Relaxed structures from a DFT study of Ni on Si's site at the Lomer edge dislocation in Si (Fd-3m)

They can include metastable forms and reference structures, such as a clean host or a free molecule. Learned potentials proposed many of the starting structures, and made any amorphous part.

The defect in the dipole's cell (NiSi559, net moment 0.5 μB), relaxed in r2SCAN:
560
Lattice="19.118 -19.3038 -1.9265 19.1181 19.3038 1.9234 0 0 15.3992" pbc="T T T"
Si 29.317 -4.542 -0.234
Si 26.637 -0.568 -0.056
Si 31.993 -0.568 -0.053
Si 19.203 -17.248 -0.001
Si 21.217 -15.864 -0.001
Si 17.391 -15.843 0
Si 15.892 -11.685 -0.002
Si 19.628 -11.74 -0.002
Si 23.467 -11.732 -0.001
Si 12.125 -11.564 -0.002
Si 25.445 -10.367 -0.002
Si 10.195 -10.296 0
Si 14.049 -10.297 -0.001
Si 17.781 -10.321 -0.002
Si 21.549 -10.344 -0.002
Si 8.272 -6.474 0
Si 12.111 -6.474 0
Si 15.82 -6.31 -0.001
Si 19.525 -6.192 -0.002
Si 23.394 -6.161 -0.005
Si 27.36 -6.011 -0.036
Si 31.268 -6.013 -0.034
Si 10.192 -5.237 0
Si 6.49 -5.022 0
Si 13.894 -5.022 -0.001
Si 17.573 -4.813 -0.002
Si 21.389 -4.803 -0.005
Si 25.28 -4.729 -0.024
Si 33.347 -4.732 -0.022
Si 9.001 -1.242 0
Si 11.381 -1.242 0
Si 5.415 -0.762 0
Si 14.967 -0.761 -0.001
Si 1.548 -0.706 0
Si 18.837 -0.705 -0.002
Si 22.709 -0.661 -0.005
Si 35.916 -0.662 -0.005
Si 29.315 -3.089 1.799
Si 18.848 -18.593 1.923
Si 17.581 -14.488 1.924
Si 21.396 -14.494 1.924
Si 19.531 -13.107 1.924
Si 23.395 -13.132 1.924
Si 15.824 -12.999 1.922
Si 10.192 -9.017 1.925
Si 14.047 -9.014 1.924
Si 17.781 -8.985 1.923
Si 21.551 -8.952 1.922
Si 25.452 -8.921 1.916
Si 29.313 -8.911 1.914
Si 8.262 -7.749 1.925
Si 12.125 -7.748 1.925
Si 15.891 -7.623 1.924
Si 19.625 -7.56 1.922
Si 23.467 -7.563 1.919
Si 27.378 -7.463 1.901
Si 10.191 -3.991 1.925
Si 6.582 -3.721 1.925
Si 13.8 -3.72 1.924
Si 17.382 -3.456 1.922
Si 21.212 -3.431 1.92
Si 25.165 -3.34 1.908
Si 33.462 -3.342 1.91
Si 8.503 -2.475 1.925
Si 11.879 -2.475 1.925
Si 4.987 -2.096 1.925
Si 15.396 -2.094 1.923
Si 19.195 -2.049 1.922
Si 23.057 -2.017 1.917
Si 35.569 -2.018 1.917
Si 27.056 -1.883 1.886
Si 31.573 -1.884 1.888
Si 7.939 1.9 1.925
Si 12.444 1.899 1.925
Si 3.941 2.025 1.925
Si 16.444 2.024 1.925
Si 20.303 2.054 1.924
Si 24.1 2.093 1.919
Si 34.528 2.095 1.919
Si 27.626 2.457 1.907
Si 31.003 2.457 1.908
Si 10.191 3.117 1.925
Si 6.045 3.348 1.925
Si 14.34 3.346 1.925
Si 18.289 3.438 1.925
Si 22.12 3.459 1.926
Si 25.709 3.71 1.92
Si 32.921 3.711 1.919
Si 29.315 3.975 1.915
Si 8.257 7.489 1.924
Si 12.13 7.489 1.925
Si 16.038 7.57 1.926
Si 19.878 7.562 1.925
Si 23.613 7.617 1.923
Si 27.38 7.74 1.922
Si 10.194 8.933 1.922
Si 14.061 8.935 1.926
Si 17.956 8.957 1.925
Si 21.726 8.981 1.924
Si 25.458 9.006 1.924
Si 23.682 12.993 1.924
Si 16.114 13.14 1.923
Si 19.98 13.109 1.925
Si 18.118 14.499 1.922
Si 21.931 14.488 1.924
Si 19.199 -17.251 3.849
Si 21.214 -15.866 3.848
Si 17.386 -15.846 3.848
Si 15.892 -11.686 3.848
Si 19.629 -11.739 3.848
Si 23.472 -11.725 3.847
Si 12.124 -11.567 3.848
Si 25.451 -10.355 3.845
Si 10.195 -10.298 3.849
Si 14.048 -10.3 3.849
Si 17.781 -10.321 3.848
Si 21.551 -10.342 3.847
Si 8.271 -6.473 3.85
Si 12.111 -6.473 3.849
Si 15.822 -6.309 3.848
Si 19.529 -6.191 3.846
Si 23.398 -6.16 3.844
Si 27.354 -6.024 3.832
Si 31.273 -6.025 3.833
Si 10.192 -5.237 3.85
Si 6.489 -5.022 3.85
Si 13.896 -5.022 3.849
Si 17.577 -4.813 3.847
Si 21.395 -4.802 3.845
Si 25.289 -4.731 3.839
Si 33.337 -4.732 3.841
Si 29.313 -4.561 3.792
Si 9 -1.242 3.849
Si 11.382 -1.242 3.85
Si 14.971 -0.762 3.848
Si 1.541 -0.708 3.85
Si 18.844 -0.707 3.848
Si 22.722 -0.669 3.844
Si 35.904 -0.669 3.845
Si 26.67 -0.554 3.833
Si 31.959 -0.554 3.835
Si 7.545 0.549 3.85
Si 12.838 0.549 3.849
Si 16.781 0.671 3.849
Si 20.66 0.71 3.848
Si 24.536 0.761 3.844
Si 34.094 0.763 3.843
Si 28.124 1.239 3.842
Si 30.506 1.239 3.843
Si 10.193 4.579 3.85
Si 6.171 4.746 3.85
Si 21.926 4.813 3.85
Si 25.611 5.012 3.845
Si 33.016 5.013 3.844
Si 29.313 5.221 3.842
Si 8.231 6.043 3.85
Si 12.154 6.042 3.85
Si 23.685 6.303 3.848
Si 27.396 6.463 3.846
Si 31.232 6.463 3.845
Si 17.955 10.349 3.849
Si 21.724 10.318 3.849
Si 25.456 10.29 3.849
Si 14.055 10.38 3.844
Si 16.04 11.738 3.847
Si 19.881 11.741 3.849
Si 23.614 11.679 3.849
Si 12.129 11.839 3.83
Si 22.119 15.845 3.849
Si 18.293 15.87 3.847
Si 20.31 17.253 3.848
Si 5.411 -0.763 3.85
Si 3.604 0.671 3.85
Si 14.215 4.745 3.85
Si 18.109 4.808 3.851
Si 16.109 6.17 3.852
Si 19.976 6.194 3.85
Si 18.847 -18.594 5.774
Si 17.581 -14.489 5.772
Si 21.398 -14.493 5.772
Si 19.531 -13.107 5.772
Si 23.398 -13.128 5.772
Si 15.824 -12.999 5.773
Si 10.192 -9.016 5.774
Si 14.047 -9.013 5.773
Si 17.782 -8.984 5.772
Si 21.553 -8.95 5.772
Si 25.454 -8.92 5.772
Si 29.312 -8.913 5.772
Si 8.262 -7.749 5.774
Si 12.125 -7.748 5.774
Si 15.892 -7.623 5.773
Si 19.626 -7.559 5.772
Si 23.47 -7.56 5.772
Si 27.381 -7.463 5.772
Si 10.191 -3.991 5.774
Si 6.582 -3.721 5.775
Si 13.8 -3.72 5.773
Si 17.383 -3.456 5.772
Si 21.214 -3.433 5.771
Si 25.166 -3.341 5.771
Si 33.461 -3.343 5.773
Si 29.315 -3.105 5.772
Si 8.503 -2.476 5.774
Si 11.879 -2.476 5.774
Si 4.985 -2.096 5.775
Si 15.398 -2.095 5.773
Si 19.198 -2.05 5.773
Si 23.059 -2.018 5.772
Si 35.567 -2.019 5.772
Si 27.06 -1.891 5.771
Si 31.568 -1.892 5.773
Si 7.939 1.9 5.775
Si 12.445 1.9 5.774
Si 3.939 2.024 5.775
Si 16.446 2.023 5.774
Si 20.307 2.052 5.773
Si 24.109 2.089 5.772
Si 34.52 2.091 5.772
Si 27.627 2.467 5.771
Si 31.002 2.467 5.772
Si 10.191 3.118 5.775
Si 6.044 3.348 5.774
Si 14.34 3.347 5.775
Si 18.291 3.437 5.775
Si 22.124 3.455 5.774
Si 25.708 3.715 5.773
Si 32.922 3.715 5.771
Si 29.315 3.984 5.772
Si 8.258 7.495 5.772
Si 12.129 7.495 5.773
Si 16.033 7.577 5.774
Si 19.877 7.563 5.774
Si 23.614 7.616 5.773
Si 27.382 7.736 5.772
Si 10.194 8.942 5.77
Si 14.054 8.947 5.772
Si 17.955 8.959 5.774
Si 21.726 8.981 5.774
Si 25.46 9.004 5.773
Si 23.68 12.993 5.773
Si 16.109 13.141 5.772
Si 19.975 13.11 5.774
Si 18.111 14.5 5.772
Si 21.927 14.488 5.773
Si 19.203 -17.249 7.697
Si 21.217 -15.864 7.696
Si 17.391 -15.843 7.696
Si 15.893 -11.685 7.698
Si 19.629 -11.739 7.696
Si 23.472 -11.725 7.697
Si 12.125 -11.564 7.698
Si 25.451 -10.355 7.699
Si 10.195 -10.297 7.699
Si 14.049 -10.297 7.698
Si 17.781 -10.321 7.697
Si 21.55 -10.342 7.696
Si 8.271 -6.474 7.699
Si 12.112 -6.473 7.698
Si 15.822 -6.31 7.697
Si 19.529 -6.191 7.697
Si 23.398 -6.161 7.699
Si 27.354 -6.024 7.711
Si 31.273 -6.025 7.713
Si 10.192 -5.237 7.699
Si 6.489 -5.023 7.699
Si 13.896 -5.022 7.698
Si 17.577 -4.813 7.697
Si 21.395 -4.802 7.698
Si 25.289 -4.731 7.703
Si 33.337 -4.732 7.705
Si 9 -1.242 7.699
Si 11.382 -1.242 7.699
Si 5.411 -0.763 7.699
Si 14.971 -0.762 7.698
Si 1.541 -0.709 7.7
Si 18.844 -0.708 7.698
Si 22.722 -0.669 7.699
Si 35.903 -0.669 7.699
Si 26.67 -0.554 7.709
Si 31.959 -0.554 7.71
Si 7.544 0.549 7.699
Si 12.838 0.549 7.699
Si 3.603 0.67 7.699
Si 16.781 0.67 7.699
Si 20.66 0.71 7.699
Si 24.536 0.761 7.701
Si 34.094 0.762 7.701
Si 28.124 1.239 7.701
Si 30.506 1.238 7.701
Si 10.193 4.581 7.699
Si 6.171 4.748 7.698
Si 14.214 4.747 7.699
Si 18.107 4.81 7.698
Si 21.925 4.813 7.697
Si 25.61 5.012 7.7
Si 33.016 5.013 7.699
Si 29.313 5.221 7.702
Si 8.232 6.047 7.699
Si 12.153 6.046 7.699
Si 16.106 6.173 7.699
Si 19.976 6.195 7.698
Si 23.685 6.303 7.699
Si 27.396 6.462 7.699
Si 31.232 6.463 7.698
Si 21.723 10.319 7.698
Si 25.456 10.29 7.697
Si 14.053 10.383 7.699
Si 17.953 10.35 7.699
Si 16.037 11.741 7.699
Si 19.879 11.742 7.699
Si 23.613 11.679 7.698
Si 12.125 11.84 7.699
Si 22.117 15.845 7.699
Si 18.291 15.869 7.699
Si 20.307 17.252 7.698
Si 29.313 -4.561 7.753
Si 18.855 -18.591 9.622
Si 17.582 -14.487 9.622
Si 21.397 -14.494 9.621
Si 19.531 -13.107 9.621
Si 23.395 -13.132 9.62
Si 15.824 -12.999 9.623
Si 10.192 -9.016 9.623
Si 14.047 -9.013 9.623
Si 17.781 -8.984 9.622
Si 21.551 -8.952 9.621
Si 25.452 -8.922 9.628
Si 29.312 -8.911 9.631
Si 8.262 -7.749 9.624
Si 12.125 -7.748 9.623
Si 15.892 -7.623 9.622
Si 19.625 -7.56 9.622
Si 23.467 -7.564 9.624
Si 27.377 -7.464 9.642
Si 10.191 -3.992 9.624
Si 6.582 -3.721 9.624
Si 13.8 -3.721 9.623
Si 17.382 -3.456 9.622
Si 21.212 -3.431 9.623
Si 25.165 -3.34 9.634
Si 33.462 -3.342 9.635
Si 8.503 -2.476 9.624
Si 11.879 -2.476 9.624
Si 4.987 -2.096 9.625
Si 15.396 -2.094 9.623
Si 19.195 -2.049 9.623
Si 23.057 -2.018 9.627
Si 35.569 -2.019 9.627
Si 7.939 1.9 9.623
Si 12.444 1.9 9.623
Si 3.941 2.025 9.623
Si 16.444 2.024 9.622
Si 20.303 2.054 9.622
Si 24.099 2.093 9.625
Si 34.527 2.094 9.625
Si 27.626 2.457 9.636
Si 31.003 2.457 9.637
Si 10.191 3.118 9.623
Si 6.045 3.349 9.623
Si 14.339 3.347 9.623
Si 18.289 3.438 9.622
Si 22.119 3.459 9.622
Si 25.708 3.71 9.626
Si 32.921 3.71 9.624
Si 29.315 3.974 9.629
Si 8.258 7.495 9.625
Si 12.129 7.495 9.625
Si 16.033 7.577 9.624
Si 19.877 7.562 9.622
Si 23.613 7.617 9.623
Si 27.38 7.739 9.622
Si 10.193 8.942 9.627
Si 14.054 8.947 9.626
Si 17.955 8.958 9.623
Si 21.725 8.981 9.623
Si 25.458 9.006 9.622
Si 23.68 12.993 9.623
Si 16.109 13.141 9.626
Si 19.975 13.11 9.624
Si 18.111 14.5 9.625
Si 21.927 14.488 9.624
Si 29.315 -3.088 9.745
Si 27.055 -1.883 9.656
Si 31.573 -1.884 9.657
Si 19.204 -17.248 11.548
Si 21.218 -15.864 11.547
Si 17.392 -15.841 11.547
Si 15.893 -11.685 11.547
Si 19.628 -11.74 11.547
Si 23.467 -11.732 11.545
Si 12.125 -11.564 11.548
Si 25.444 -10.367 11.546
Si 10.195 -10.296 11.549
Si 14.049 -10.297 11.548
Si 17.781 -10.321 11.547
Si 21.549 -10.344 11.546
Si 8.272 -6.474 11.549
Si 12.111 -6.474 11.548
Si 15.82 -6.31 11.547
Si 19.525 -6.192 11.546
Si 23.394 -6.161 11.547
Si 10.192 -5.237 11.549
Si 6.49 -5.022 11.549
Si 13.894 -5.022 11.548
Si 17.573 -4.813 11.547
Si 21.389 -4.803 11.549
Si 9.001 -1.242 11.548
Si 11.381 -1.242 11.549
Si 5.415 -0.762 11.549
Si 14.967 -0.761 11.547
Si 1.548 -0.706 11.549
Si 18.836 -0.705 11.547
Si 22.709 -0.661 11.549
Si 35.916 -0.662 11.549
Si 7.546 0.55 11.548
Si 12.836 0.549 11.548
Si 3.608 0.672 11.549
Si 16.777 0.671 11.548
Si 20.652 0.712 11.547
Si 24.527 0.766 11.549
Si 34.102 0.766 11.549
Si 10.193 4.579 11.548
Si 6.171 4.746 11.548
Si 14.215 4.745 11.548
Si 18.108 4.808 11.547
Si 21.924 4.814 11.547
Si 25.61 5.013 11.549
Si 33.016 5.014 11.548
Si 29.313 5.228 11.548
Si 8.231 6.043 11.548
Si 12.154 6.042 11.548
Si 16.108 6.17 11.547
Si 19.975 6.195 11.548
Si 23.684 6.304 11.548
Si 27.394 6.465 11.547
Si 31.234 6.465 11.546
Si 17.955 10.348 11.549
Si 21.724 10.318 11.548
Si 25.456 10.29 11.547
Si 19.88 11.741 11.549
Si 23.613 11.68 11.548
Si 22.119 15.845 11.548
Si 20.309 17.253 11.549
Si 27.359 -6.012 11.579
Si 31.267 -6.012 11.581
Si 25.28 -4.73 11.566
Si 33.346 -4.732 11.568
Si 26.635 -0.567 11.597
Si 31.991 -0.569 11.6
Si 28.119 1.21 11.556
Si 30.51 1.209 11.557
Si 14.054 10.38 11.555
Si 16.039 11.738 11.552
Si 12.128 11.84 11.57
Si 18.293 15.87 11.551
Si 29.313 -4.541 11.778
Si 18.856 -18.591 13.474
Si 17.582 -14.487 13.473
Si 21.397 -14.494 13.472
Si 19.531 -13.107 13.473
Si 23.395 -13.133 13.472
Si 15.824 -12.999 13.472
Si 10.192 -9.016 13.473
Si 14.047 -9.013 13.473
Si 17.78 -8.984 13.472
Si 21.549 -8.953 13.471
Si 25.441 -8.939 13.471
Si 29.312 -8.92 13.472
Si 8.262 -7.748 13.474
Si 12.125 -7.748 13.474
Si 15.891 -7.623 13.473
Si 19.624 -7.56 13.472
Si 23.465 -7.566 13.471
Si 27.359 -7.493 13.471
Si 10.191 -3.992 13.474
Si 6.587 -3.722 13.474
Si 13.796 -3.721 13.473
Si 17.37 -3.456 13.472
Si 21.185 -3.43 13.471
Si 25.116 -3.304 13.47
Si 33.511 -3.307 13.473
Ni 29.314 -2.964 13.472
Si 8.505 -2.475 13.474
Si 11.877 -2.475 13.474
Si 4.994 -2.095 13.474
Si 15.389 -2.093 13.473
Si 19.179 -2.049 13.472
Si 23.021 -2.02 13.471
Si 27.075 -1.986 13.469
Si 31.553 -1.989 13.474
Si 35.605 -2.021 13.472
Si 7.94 1.9 13.473
Si 12.444 1.9 13.473
Si 3.942 2.025 13.474
Si 16.443 2.024 13.473
Si 20.302 2.055 13.472
Si 24.096 2.096 13.472
Si 34.532 2.098 13.471
Si 27.631 2.463 13.471
Si 30.998 2.463 13.472
Si 10.191 3.117 13.473
Si 6.045 3.348 13.473
Si 14.339 3.347 13.473
Si 18.288 3.438 13.473
Si 22.118 3.46 13.473
Si 25.709 3.709 13.473
Si 32.921 3.709 13.471
Si 29.315 3.983 13.472
Si 8.257 7.489 13.473
Si 12.13 7.489 13.473
Si 16.038 7.57 13.472
Si 19.878 7.562 13.473
Si 23.613 7.617 13.473
Si 27.38 7.74 13.472
Si 10.193 8.933 13.476
Si 14.06 8.935 13.473
Si 17.956 8.957 13.474
Si 21.725 8.982 13.473
Si 25.458 9.006 13.473
Si 23.682 12.993 13.473
Si 16.114 13.14 13.475
Si 19.979 13.109 13.473
Si 18.117 14.499 13.476
Si 21.931 14.488 13.474
Si 7.546 0.55 15.399
Si 12.836 0.55 15.399
Si 3.608 0.672 15.4
Si 16.777 0.672 15.399
Si 20.652 0.713 15.398
Si 24.528 0.765 15.395
Si 34.102 0.767 15.394
Si 28.12 1.21 15.386
Si 30.51 1.209 15.387
Si 10.193 4.578 15.399
Si 6.171 4.745 15.398
Si 14.215 4.744 15.399
Si 18.108 4.808 15.399
Si 21.924 4.814 15.399
Si 25.61 5.013 15.396
Si 33.016 5.014 15.394
Si 29.313 5.228 15.396
Si 8.231 6.042 15.399
Si 12.154 6.041 15.399
Si 16.109 6.169 15.399
Si 19.976 6.195 15.399
Si 23.685 6.304 15.398
Si 27.394 6.465 15.397
Si 31.234 6.465 15.396
Si 17.957 10.348 15.399
Si 21.725 10.318 15.398
Si 25.456 10.29 15.398
Si 14.066 10.363 15.399
Si 16.042 11.735 15.399
Si 19.881 11.741 15.399
Si 23.614 11.68 15.398
Si 12.148 11.81 15.399
Si 22.131 15.845 15.398
Si 18.32 15.871 15.399
Si 20.326 17.253 15.398
